Relaxed structures: Fm-3m Pt(111) on P63/mcm Zr5Al3C(0001)

9 cells of Pt(111) on 1 of Zr5Al3C(0001), with [1-10] along [11-20]; the film is strained by −0.6% and −0.6% in the plane and +1.0% along its normal. The learned potential PET-MAD placed the film on the substrate, for up to three pairs of terminations. DFT then relaxed up to 6 Å on each side of the interface, with the rest of the substrate held and the rest of the film rigid, and the same atoms of each slab alone.

The interface (Al15C5Pt54Zr25), relaxed in r2SCAN+rVV10:
99
Lattice="8.2969 0 0 -4.1485 7.1853 0 0 0 40.32" pbc="T T F"
Zr 4.165 2.409 7.186
Zr -0.017 4.783 7.186
C -4.147 7.183 8.212
Al 3.339 0.003 8.547
Al 2.476 4.295 8.549
Zr 6.237 0.003 8.627
Zr 1.031 1.785 8.632
Al -1.668 2.89 8.581
Zr -3.115 5.398 8.63
C -4.147 7.182 9.749
Zr 4.141 2.394 9.912
Zr 0.005 4.798 9.91
Zr 1.872 0.001 11.324
Al 4.955 0.002 11.343
Zr -0.933 1.618 11.326
Al 1.67 2.898 11.343
Al -2.474 4.287 11.34
Zr 3.216 5.566 11.325
C 0 0 12.711
Zr 4.149 2.395 12.711
Zr 0 4.79 12.711
Al 3.324 0 14.115
Zr 6.44 0 14.115
Zr 0.928 1.608 14.115
Al -1.662 2.879 14.115
Al 2.486 4.306 14.115
Zr -3.22 5.577 14.115
C 0.002 0 15.523
Zr 4.133 2.4 15.579
Zr 0.012 4.777 15.568
Zr 1.886 0.008 16.869
Zr 7.35 1.625 16.867
Zr 3.209 5.541 16.871
Al 1.705 2.951 17.011
Al -2.438 4.227 16.998
Al 0.734 7.181 16.985
C 4.147 7.181 18.303
Zr 0.023 4.791 18.725
Zr 4.134 2.401 18.776
Zr 0.931 1.666 19.473
Zr -3.168 5.538 19.469
Zr 2.229 7.165 19.459
Al -1.599 2.803 19.602
Al -0.93 7.177 19.614
Al 2.544 4.407 19.676
Pt 4.3 0.863 21.544
Pt 0.006 3.276 21.51
Pt 5.413 3.299 21.545
Pt -1.339 5.561 21.508
Pt 1.321 5.592 21.52
Pt 2.711 3.014 21.602
Pt 7.032 0.957 21.732
Pt 1.427 0.601 21.757
Pt 3.951 5.594 21.759
Pt 5.523 0.001 23.947
Pt -0.022 4.79 23.947
Pt 1.339 2.377 23.961
Pt 4.129 2.398 23.967
Pt 6.88 2.453 24.009
Pt 2.697 4.75 24.022
Pt 5.511 4.807 23.952
Pt -1.346 7.17 24.011
Pt 4.115 7.175 24.049
Pt -0.049 1.61 26.285
Pt 2.72 1.607 26.272
Pt 5.483 1.605 26.272
Pt -1.43 4.015 26.284
Pt 1.327 3.986 26.287
Pt 4.108 4.002 26.273
Pt -2.802 6.395 26.287
Pt -0.028 6.392 26.281
Pt 2.715 6.391 26.293
Pt 1.367 0.792 28.552
Pt 4.132 0.792 28.552
Pt 6.898 0.792 28.552
Pt -0.016 3.187 28.552
Pt 2.749 3.187 28.552
Pt 5.515 3.187 28.552
Pt -1.399 5.582 28.552
Pt 1.367 5.582 28.552
Pt 4.132 5.582 28.552
Pt 1.367 2.388 30.823
Pt 4.133 2.388 30.823
Pt 6.899 2.388 30.823
Pt -0.016 4.784 30.823
Pt 2.75 4.784 30.823
Pt 5.516 4.784 30.823
Pt -1.398 7.179 30.823
Pt 1.367 7.179 30.823
Pt 4.133 7.179 30.823
Pt -0.015 1.594 33.134
Pt 2.751 1.594 33.134
Pt 5.516 1.594 33.134
Pt -1.398 3.989 33.134
Pt 1.368 3.989 33.134
Pt 4.133 3.989 33.134
Pt -2.781 6.384 33.134
Pt -0.015 6.384 33.134
Pt 2.75 6.384 33.134

The strained slab of Fm-3m Pt(111) alone (Pt54), relaxed in r2SCAN+rVV10:
54
Lattice="8.2969 0 0 -4.1485 7.1853 0 0 0 25.6" pbc="T T F"
Pt 1.105 0.952 7.099
Pt 3.87 0.952 7.099
Pt 6.636 0.952 7.099
Pt -0.278 3.347 7.099
Pt 2.488 3.347 7.099
Pt 5.253 3.347 7.099
Pt -1.661 5.742 7.099
Pt 1.105 5.742 7.099
Pt 3.87 5.742 7.099
Pt 2.576 0.102 9.407
Pt 5.341 0.102 9.407
Pt 8.107 0.102 9.407
Pt 1.193 2.497 9.407
Pt 3.959 2.497 9.407
Pt 6.724 2.497 9.407
Pt -0.19 4.892 9.407
Pt 2.576 4.892 9.407
Pt 5.342 4.892 9.407
Pt -0.114 1.654 11.669
Pt 2.652 1.654 11.669
Pt 5.417 1.654 11.669
Pt -1.497 4.05 11.669
Pt 1.269 4.05 11.669
Pt 4.034 4.05 11.669
Pt -2.88 6.445 11.669
Pt -0.114 6.445 11.669
Pt 2.651 6.445 11.669
Pt 1.361 0.802 13.935
Pt 4.127 0.802 13.935
Pt 6.893 0.802 13.935
Pt -0.022 3.197 13.935
Pt 2.744 3.197 13.935
Pt 5.51 3.197 13.935
Pt -1.404 5.592 13.935
Pt 1.361 5.592 13.935
Pt 4.127 5.592 13.935
Pt 2.745 0.004 16.207
Pt 5.51 0.004 16.207
Pt 8.276 0.004 16.207
Pt 1.362 2.399 16.207
Pt 4.128 2.399 16.207
Pt 6.893 2.399 16.207
Pt -0.021 4.794 16.207
Pt 2.745 4.794 16.207
Pt 5.51 4.794 16.207
Pt -0.02 1.604 18.517
Pt 2.745 1.604 18.517
Pt 5.511 1.604 18.517
Pt -1.403 4 18.517
Pt 1.362 4 18.517
Pt 4.128 4 18.517
Pt -2.786 6.395 18.517
Pt -0.021 6.395 18.517
Pt 2.745 6.395 18.517

The interface (Al15C5Pt54Zr25), relaxed in r2SCAN+rVV10:
99
Lattice="8.2969 0 0 -4.1485 7.1853 0 0 0 40.32" pbc="T T F"
Al -1.653 2.865 7.171
Al 2.497 4.323 7.176
Al -0.843 7.184 7.159
Zr 6.385 0.004 7.293
Zr 0.958 1.658 7.293
Zr -3.192 5.537 7.293
Zr 4.149 2.39 8.326
Zr 0.002 4.794 8.331
C 0 0.001 8.436
Al 4.908 0.002 9.832
Al 1.698 2.941 9.827
Al -2.452 4.246 9.826
Zr 1.857 0.001 9.96
Zr -0.925 1.609 9.963
Zr 3.224 5.58 9.964
C 0.003 0.001 11.322
Zr 4.15 2.397 11.335
Zr -0.001 4.788 11.333
Al 3.324 0 12.743
Zr 6.44 0 12.743
Zr 0.928 1.608 12.743
Al -1.662 2.879 12.743
Al 2.486 4.306 12.743
Zr -3.22 5.577 12.743
C 0 0 14.147
Zr 4.149 2.395 14.147
Zr 0 4.79 14.147
Al 1.647 2.83 15.432
Al -2.49 4.342 15.522
Zr 1.814 0.003 15.581
Al 4.896 0.01 15.617
Zr 7.324 1.636 15.565
Zr 3.184 5.58 15.61
Zr 4.125 2.513 16.839
Zr 0.061 4.683 16.834
C 8.222 0.03 17.102
Al 3.319 0.127 18.262
Zr 6.26 0.103 18.279
Zr 0.918 1.719 18.271
Zr -3.274 5.7 18.575
Al 6.482 2.996 18.678
Al 2.204 4.439 19.007
Pt 3.716 2.428 19.315
Pt -0.38 5.066 19.269
C 0.761 0.307 20.019
Pt 7.381 1.473 20.499
Pt 1.85 6.186 20.854
Pt 5.888 3.789 20.974
Pt 1.796 1.393 21.38
Pt 4.533 6.145 21.42
Zr 4.68 1.319 21.539
Zr 0.377 3.774 21.542
Pt 3.132 3.837 21.52
Pt -0.944 6.167 21.646
Pt -1.034 2.982 23.626
Pt 0.358 0.636 23.725
Pt 5.95 0.582 23.707
Pt 4.581 3.001 23.73
Pt 3.155 5.413 23.736
Pt 3.163 0.651 23.799
Pt 1.761 2.994 23.771
Pt -2.397 5.399 23.784
Pt 0.431 5.388 23.794
Pt 0.35 2.24 26.041
Pt 3.147 2.233 26.088
Pt 5.901 2.226 26.064
Pt -1.027 4.617 26.057
Pt 1.747 4.632 26.065
Pt 4.516 4.628 26.068
Pt -2.41 7.03 26.086
Pt 0.366 7.032 26.085
Pt 3.138 7.017 26.068
Pt 1.765 1.433 28.349
Pt 4.531 1.433 28.349
Pt 7.297 1.433 28.349
Pt 0.383 3.828 28.349
Pt 3.148 3.828 28.349
Pt 5.914 3.828 28.349
Pt -1 6.223 28.349
Pt 1.765 6.223 28.349
Pt 4.531 6.223 28.349
Pt 0.383 0.634 30.621
Pt 3.149 0.634 30.621
Pt 5.915 0.634 30.621
Pt -1 3.029 30.621
Pt 1.766 3.029 30.621
Pt 4.532 3.029 30.621
Pt -2.382 5.424 30.621
Pt 0.383 5.424 30.621
Pt 3.149 5.424 30.621
Pt 0.384 2.235 32.932
Pt 3.149 2.235 32.932
Pt 5.915 2.235 32.932
Pt -0.999 4.63 32.932
Pt 1.767 4.63 32.932
Pt 4.532 4.63 32.932
Pt -2.382 7.025 32.932
Pt 0.384 7.025 32.932
Pt 3.149 7.025 32.932
